Relaxed surfaces of ZrMnPd6 (Fm-3m)

Miller indices refer to the conventional cell with roughly a = 7.9 Å. A slab's termination, or an adsorbate's site, needn't be the most stable one. Unless it was free, the lattice is the bulk crystal's, which may come from another functional.

A (111) slab (2 Mn, 12 Pd and 2 Zr atoms, net moment 0.1 μB), relaxed in r2SCAN with the first 8 atoms held:
16
Lattice="5.5949 0 0 -2.7975 4.8453 0 0 0 21.854" pbc="T T F"
Pd 0 1.607 6.288
Pd -1.406 4.042 6.288
Pd 1.406 4.042 6.288
Mn 2.797 1.615 6.386
Zr 0 0 8.535
Pd 2.797 0 8.535
Pd -1.399 2.423 8.535
Pd 1.399 2.423 8.535
Pd 1.405 0.811 10.834
Pd 4.19 0.811 10.834
Pd 2.797 3.223 10.834
Mn 0 3.23 10.867
Zr 2.797 1.615 12.991
Pd 0 1.629 13.1
Pd -1.387 4.031 13.1
Pd 1.387 4.031 13.1

A (111) slab (2 Mn, 12 Pd and 2 Zr atoms, net moment 0.1 μB), relaxed in r2SCAN with the first 8 atoms held:
16
Lattice="5.5949 0 0 -2.7975 4.8453 0 0 0 21.854" pbc="T T F"
Pd 0 1.63 6.275
Pd -1.385 4.03 6.275
Pd 1.385 4.03 6.275
Zr 2.797 1.615 6.376
Pd 1.399 0.808 8.535
Pd 4.196 0.808 8.535
Mn 0 3.23 8.535
Pd 2.797 3.23 8.535
Pd -1.396 2.424 10.807
Pd 1.396 2.424 10.807
Pd 0 4.842 10.807
Zr 0 0 10.945
Mn 2.797 1.615 12.962
Pd 0 1.618 13.1
Pd -1.397 4.037 13.1
Pd 1.397 4.037 13.1

A (111) slab with CO added as an adsorbate (1 C, 6 Mn, 1 O, 36 Pd and 6 Zr atoms, net moment 0.7 μB), relaxed in r2SCAN with the first 24 atoms held:
50
Lattice="0 9.6907 0 -8.3924 4.8453 0 0 0 21.854" pbc="T T F"
Pd 0 1.607 6.288
Pd -7.001 4.042 6.288
Pd -4.189 4.042 6.288
Pd -1.406 4.042 6.288
Pd -2.797 6.452 6.288
Pd -6.987 8.887 6.288
Pd -4.203 8.887 6.288
Pd -1.392 8.887 6.288
Pd -5.595 11.298 6.288
Mn -2.797 1.615 6.386
Mn -5.595 6.46 6.386
Mn 0 6.46 6.386
Zr 0 0 8.535
Pd -4.196 2.423 8.535
Pd -1.399 2.423 8.535
Pd -5.595 4.845 8.535
Zr -2.797 4.845 8.535
Pd 0 4.845 8.535
Pd -6.994 7.268 8.535
Pd -4.196 7.268 8.535
Pd -1.399 7.268 8.535
Zr -5.595 9.691 8.535
Pd -2.797 9.691 8.535
Pd -6.994 12.113 8.535
Pd -1.401 0.82 10.842
Pd -2.788 3.222 10.842
Mn 0 3.231 10.82
Pd -1.387 5.649 10.842
Pd -6.992 5.666 10.842
Pd -4.2 5.655 10.823
Pd -5.605 8.068 10.842
Pd 0 8.071 10.823
Pd -7.006 10.494 10.842
Pd -4.192 10.501 10.823
Mn -5.595 3.231 10.853
Mn -2.798 8.076 10.853
Zr -5.527 6.422 12.989
Zr 0 6.539 12.989
Zr -2.865 11.268 12.989
Pd 0 1.634 13.149
Pd -6.973 4.047 13.088
Pd -4.199 4.016 13.088
Pd -1.383 4.029 13.149
Pd -2.78 6.475 13.088
Pd -7.009 8.875 13.148
Pd -4.193 8.861 13.088
Pd -1.42 8.892 13.088
Pd -5.612 11.32 13.088
C 0 3.231 14.504
O -8.391 8.078 15.68
